Relaxed structures: Pm-3m YB6(110) on R3c BiFeO3(11-20)

2 cells of YB6(110) on 1 of BiFeO3(11-20), with [1-10] along [1-10-1]; the film is strained by −3.1% and −3.8% in the plane and +2.6% along its normal. The learned potential PET-MAD placed the film on the substrate, for up to three pairs of terminations. DFT then relaxed up to 6 Å on each side of the interface, with the rest of the substrate held and the rest of the film rigid, and the same atoms of each slab alone.

The interface (48 B, 14 Bi, 14 Fe, 42 O and 8 Y atoms), relaxed in r2SCAN+rVV10:
126
Lattice="5.5861 0 0 0.056 7.88 0 0 0 44.8" pbc="T T F"
O 1.236 6.651 6.856
O 1.953 2.045 7.212
Bi 2.511 0.028 7.856
O 0.556 4.12 7.859
Bi 2.807 3.88 8.11
Fe 0.474 5.918 8.348
Fe 0.45 2.299 8.472
O 0.591 0.458 8.783
O 2.131 5.901 9.355
O 4.46 2.699 9.452
O 1.821 2.822 9.778
O 4.902 6.094 9.793
O 3.373 0.312 10.617
Fe 3.128 6.19 10.94
Bi 0.006 0.077 10.998
Fe 3.163 2.195 10.979
Bi 5.613 4.102 11.078
O 3.432 4.306 11.396
O 4.884 2.174 12.101
O 1.757 6.551 12.263
O 4.549 6.59 12.463
O 2.11 2.106 12.61
O 0.609 4.245 13.35
Bi 2.832 0.027 13.734
Fe 0.333 2.194 13.734
Bi 2.86 3.967 13.734
Fe 0.361 6.134 13.734
O 0.581 0.304 14.118
O 2.138 6.046 14.858
O 4.521 2.65 15.005
O 1.728 2.65 15.242
O 4.931 6.046 15.389
O 3.374 0.304 16.129
Bi 0.039 0.027 16.513
Fe 3.126 2.194 16.513
Bi 0.067 3.967 16.513
Fe 3.154 6.134 16.513
O 3.402 4.245 16.897
O 4.903 2.106 17.637
O 1.756 6.59 17.784
O 4.549 6.59 18.021
O 2.11 2.106 18.168
O 0.609 4.245 18.908
Bi 2.832 0.027 19.292
Fe 0.333 2.194 19.292
Bi 2.86 3.967 19.292
Fe 0.361 6.134 19.292
O 0.581 0.304 19.676
O 2.138 6.046 20.416
O 4.578 2.543 20.701
O 1.73 2.681 20.698
O 4.944 6.093 20.991
O 3.269 0.285 21.831
Fe 3.052 2.182 21.988
Fe 3.15 6.089 22.019
Bi 5.632 7.782 22.186
Bi 0.059 3.762 22.331
O 3.311 4.231 22.373
O 1.657 6.5 23.211
O 1.687 2.311 23.367
O 4.507 2.261 23.616
O 4.427 6.476 23.684
Bi 2.61 0.062 24.56
Bi 2.684 3.956 24.608
O 0.449 4.246 24.777
O 0.412 0.238 25.061
Fe 0.087 2.115 25.176
Fe 0.086 6.159 25.162
O 2.1 6.159 25.79
O 1.997 2.266 25.902
B 2.837 2.146 27.022
B 2.875 6.096 26.974
B 4.448 2.144 27.058
B 4.481 6.079 27.055
B 0.023 2.123 28.228
B 0.053 6.067 28.22
B 1.832 6.062 28.311
B 1.806 2.108 28.356
Y 3.721 0.169 28.835
Y 3.751 4.113 28.836
B 0.9 3.302 29.143
B 0.922 4.877 29.133
B 0.927 7.242 29.142
B 0.88 0.936 29.151
B 5.58 2.129 30.017
B 5.622 6.06 30.011
B 1.707 2.116 30.084
B 1.758 6.055 30.056
B 2.792 2.121 31.29
B 4.51 2.12 31.253
B 2.829 6.06 31.279
B 4.55 6.055 31.253
Y 0.853 0.15 32.051
B 3.666 0.936 32.143
B 3.672 3.301 32.146
Y 0.883 4.086 32.052
B 3.695 4.876 32.142
B 3.704 7.24 32.141
B 2.811 2.118 33.025
B 4.534 2.118 33.028
B 2.839 6.058 33.025
B 4.562 6.058 33.028
B 1.75 2.112 34.237
B 5.599 2.119 34.235
B 1.778 6.052 34.237
B 5.627 6.059 34.235
B 0.875 0.933 35.09
B 0.886 3.297 35.092
B 0.903 4.873 35.09
B 0.914 7.237 35.092
Y 3.665 0.148 35.264
Y 3.693 4.088 35.264
B 1.766 2.112 35.988
B 5.578 2.119 35.986
B 1.794 6.052 35.988
B 5.606 6.059 35.986
B 2.766 2.117 37.286
B 4.574 2.113 37.283
B 2.794 6.057 37.286
B 4.602 6.053 37.283
Y 0.857 0.146 37.605
Y 0.884 4.086 37.605
B 3.675 0.91 37.959
B 3.671 3.321 37.961
B 3.703 4.85 37.959
B 3.698 7.261 37.961

The strained slab of Pm-3m YB6(110) alone (48 B and 8 Y atoms), relaxed in r2SCAN+rVV10:
56
Lattice="5.5861 0 0 0.056 7.88 0 0 0 24" pbc="T T F"
B 2.875 2.123 6.611
B 4.349 2.126 6.611
B 2.903 6.063 6.611
B 4.377 6.066 6.611
B 1.674 2.12 7.629
B 5.551 2.128 7.629
B 1.702 6.06 7.629
B 5.579 6.068 7.629
Y 3.598 0.155 8.261
Y 3.626 4.095 8.261
B 0.814 0.94 8.534
B 0.825 3.308 8.534
B 0.842 4.88 8.534
B 0.853 7.248 8.534
B 1.68 2.121 9.411
B 5.546 2.127 9.412
B 1.708 6.061 9.411
B 5.574 6.067 9.412
B 2.751 2.124 10.641
B 4.475 2.12 10.642
B 2.779 6.064 10.641
B 4.503 6.06 10.642
Y 0.799 0.15 11.463
B 3.609 0.939 11.516
B 3.617 3.305 11.517
Y 0.827 4.09 11.463
B 3.637 4.879 11.516
B 3.645 7.245 11.517
B 2.75 2.122 12.391
B 4.473 2.121 12.395
B 2.778 6.062 12.391
B 4.501 6.061 12.395
B 1.689 2.116 13.604
B 5.538 2.123 13.601
B 1.717 6.056 13.604
B 5.566 6.063 13.601
B 0.814 0.937 14.457
B 0.825 3.301 14.459
B 0.842 4.877 14.457
B 0.853 7.241 14.459
Y 3.604 0.151 14.63
Y 3.632 4.091 14.63
B 1.705 2.116 15.355
B 5.517 2.123 15.353
B 1.733 6.056 15.355
B 5.545 6.063 15.353
B 4.513 2.117 16.649
B 4.541 6.057 16.649
B 2.706 2.121 16.653
B 2.733 6.061 16.653
Y 0.796 0.15 16.971
Y 0.824 4.09 16.971
B 3.614 0.914 17.326
B 3.61 3.325 17.327
B 3.642 4.854 17.326
B 3.638 7.265 17.327

The interface (48 B, 14 Bi, 14 Fe, 42 O and 8 Y atoms), relaxed in r2SCAN+rVV10:
126
Lattice="5.5861 0 0 0.056 7.88 0 0 0 44.8" pbc="T T F"
O 1.522 2.334 6.93
O 3.666 6.381 7.088
O 0.535 4.787 7.404
Bi 2.455 4.112 7.776
Fe 5.257 6.23 7.99
Bi 2.62 0.006 8.219
O 0.269 0.144 8.21
Fe 0.297 2.053 8.216
O 4.515 2.692 9.255
O 2.014 6.145 9.353
O 1.663 2.656 9.579
O 4.798 6.052 9.818
O 3.372 0.372 10.456
Fe 3.112 2.246 10.807
Bi 0.065 3.957 10.834
Fe 3.115 6.069 10.861
Bi 0.062 7.845 10.873
O 3.373 4.194 11.224
O 4.91 2.113 11.955
O 1.757 6.564 12.156
O 4.549 6.59 12.338
O 2.11 2.106 12.485
O 0.609 4.245 13.225
Bi 2.832 0.027 13.609
Fe 0.333 2.194 13.609
Bi 2.86 3.967 13.609
Fe 0.361 6.134 13.609
O 0.581 0.304 13.993
O 2.138 6.046 14.733
O 4.521 2.65 14.88
O 1.728 2.65 15.117
O 4.931 6.046 15.263
O 3.374 0.304 16.004
Bi 0.039 0.027 16.388
Fe 3.126 2.194 16.388
Bi 0.067 3.967 16.388
Fe 3.154 6.134 16.388
O 3.402 4.245 16.772
O 4.903 2.106 17.512
O 1.756 6.59 17.659
O 4.549 6.59 17.896
O 2.11 2.106 18.043
O 0.609 4.245 18.783
Bi 2.832 0.027 19.167
Fe 0.333 2.194 19.167
Bi 2.86 3.967 19.167
Fe 0.361 6.134 19.167
O 0.581 0.304 19.551
O 2.138 6.046 20.291
O 4.502 2.724 20.405
O 1.738 2.659 20.691
O 4.937 5.988 20.825
O 3.394 0.273 21.583
Fe 3.157 2.137 21.942
Bi 0.087 3.976 21.877
Fe 3.194 6.15 21.908
Bi 0.169 7.756 22.129
O 3.391 4.208 22.38
O 4.949 2.068 22.878
O 1.867 6.469 23.215
O 4.562 6.463 23.487
O 2.14 2.127 23.684
O 0.535 4.166 24.449
Fe 0.274 2.175 24.523
Bi 2.775 4.146 24.544
O 0.486 0.308 24.844
Bi 2.685 7.871 24.807
Fe 5.499 6.045 25.103
O 4.394 2.459 25.626
O 1.711 6.088 25.827
B 3.951 2.133 26.873
B 4.046 5.888 26.943
B 2.425 5.909 27.03
B 2.446 1.947 27.302
B 5.135 5.86 28.15
B 5.028 1.96 28.2
B 1.207 1.929 28.279
B 1.308 5.862 28.316
Y 3.16 3.978 28.884
Y 3.199 7.785 28.873
B 0.26 0.747 29.101
B 0.298 3.119 29.14
B 0.358 4.693 29.13
B 0.358 7.051 29.096
B 1.123 1.914 30.022
B 4.983 1.935 29.983
B 1.186 5.882 30.044
B 5.056 5.882 29.981
B 3.925 1.935 31.22
B 3.978 5.882 31.221
B 2.204 1.931 31.251
B 2.253 5.889 31.258
Y 0.306 3.919 32.002
Y 0.334 7.842 32.02
B 3.085 0.758 32.116
B 3.087 3.121 32.104
B 3.119 4.698 32.106
B 3.13 7.064 32.114
B 2.228 1.941 32.992
B 3.952 1.94 32.995
B 2.256 5.881 32.992
B 3.98 5.88 32.995
B 1.168 1.935 34.204
B 5.017 1.942 34.201
B 1.196 5.875 34.204
B 5.045 5.882 34.201
B 0.292 0.756 35.057
B 0.304 3.12 35.059
B 0.321 4.696 35.057
B 0.332 7.06 35.059
Y 3.11 3.91 35.23
Y 3.138 7.85 35.23
B 1.183 1.935 35.955
B 4.996 1.942 35.953
B 1.212 5.875 35.955
B 5.024 5.882 35.953
B 3.992 1.936 37.249
B 4.02 5.876 37.249
B 2.184 1.94 37.253
B 2.212 5.88 37.253
Y 0.302 3.909 37.571
Y 0.33 7.849 37.571
B 3.092 0.733 37.926
B 3.088 3.144 37.928
B 3.12 4.673 37.926
B 3.116 7.084 37.928

The interface (48 B, 14 Bi, 14 Fe, 42 O and 8 Y atoms), relaxed in r2SCAN+rVV10:
126
Lattice="5.5861 0 0 0.056 7.88 0 0 0 44.8" pbc="T T F"
O 4.912 6.392 6.978
O 4.063 2.025 7.148
O 0.681 3.94 7.622
Bi 3.659 0.005 7.861
Bi 2.898 3.822 8.093
Fe 0.043 2.312 8.29
Fe 0.363 5.732 8.293
O 0.051 0.487 8.633
O 2.006 5.811 9.225
O 1.801 2.571 9.509
O 4.423 2.894 9.624
O 4.821 5.988 9.838
O 3.378 0.286 10.519
Fe 3.067 2.179 10.918
Fe 3.048 6.154 10.852
Bi 5.575 0.065 10.96
Bi 5.564 4.093 11.093
O 3.353 4.306 11.42
O 4.871 2.115 12.102
O 1.758 6.572 12.219
O 4.549 6.59 12.445
O 2.11 2.106 12.592
O 0.609 4.245 13.333
Bi 2.832 0.027 13.716
Fe 0.333 2.194 13.716
Bi 2.86 3.967 13.716
Fe 0.361 6.134 13.716
O 0.581 0.304 14.1
O 2.138 6.046 14.841
O 4.521 2.65 14.987
O 1.728 2.65 15.224
O 4.931 6.046 15.371
O 3.374 0.304 16.112
Bi 0.039 0.027 16.495
Fe 3.126 2.194 16.495
Bi 0.067 3.967 16.495
Fe 3.154 6.134 16.495
O 3.402 4.245 16.879
O 4.903 2.106 17.62
O 1.756 6.59 17.766
O 4.549 6.59 18.003
O 2.11 2.106 18.15
O 0.609 4.245 18.891
Bi 2.832 0.027 19.274
Fe 0.333 2.194 19.274
Bi 2.86 3.967 19.274
Fe 0.361 6.134 19.274
O 0.581 0.304 19.658
O 2.138 6.046 20.399
O 4.521 2.688 20.54
O 1.735 2.65 20.808
O 4.87 5.95 20.835
O 3.426 0.284 21.675
Bi 0.07 3.97 22.015
Bi 0.054 0.064 22.091
Fe 3.143 2.171 22.073
Fe 3.21 6.144 22.058
O 3.397 4.207 22.486
O 4.979 2.056 23.055
O 4.709 6.531 23.367
O 1.982 6.315 23.641
O 2.122 2.052 23.75
O 0.557 4.157 24.55
Bi 2.787 4.11 24.676
Bi 2.737 0.127 24.937
Fe 0.304 2.16 24.895
Fe 0.292 6.121 24.893
O 0.558 0.246 25.015
O 4.197 2.374 25.733
O 4.234 5.868 25.816
B 3.407 2.27 26.879
B 3.421 6.028 26.925
B 1.783 2.253 26.952
B 1.8 6.098 26.966
B 0.622 2.223 28.121
B 0.644 6.15 28.132
B 4.426 2.222 28.226
B 4.447 6.156 28.256
Y 2.481 0.242 28.756
Y 2.514 4.184 28.84
B 5.332 1.036 29.028
B 5.34 3.4 29.048
B 5.368 7.342 29.034
B 5.359 4.976 29.061
B 0.633 2.208 29.917
B 0.666 6.164 29.924
B 4.5 2.214 29.962
B 4.537 6.17 29.982
B 1.702 2.216 31.156
B 3.424 2.212 31.182
B 1.735 6.168 31.158
B 3.454 6.163 31.19
Y 5.338 0.249 31.935
Y 5.363 4.192 31.937
B 2.547 1.037 32.048
B 2.554 3.401 32.04
B 2.575 4.977 32.042
B 2.584 7.343 32.051
B 1.685 2.22 32.928
B 3.408 2.219 32.931
B 1.712 6.16 32.928
B 3.436 6.159 32.931
B 0.624 2.214 34.14
B 4.473 2.221 34.138
B 0.652 6.154 34.14
B 4.501 6.161 34.138
B 5.335 1.035 34.993
B 5.346 3.399 34.995
B 5.363 4.975 34.993
B 5.374 7.339 34.995
Y 2.538 0.249 35.167
Y 2.566 4.189 35.167
B 0.639 2.214 35.891
B 4.452 2.221 35.889
B 0.667 6.154 35.891
B 4.48 6.161 35.889
B 1.64 2.219 37.19
B 3.448 2.215 37.186
B 1.668 6.159 37.19
B 3.476 6.155 37.186
Y 5.316 0.248 37.508
Y 5.344 4.188 37.508
B 2.548 1.012 37.863
B 2.544 3.423 37.864
B 2.576 4.952 37.863
B 2.572 7.363 37.864
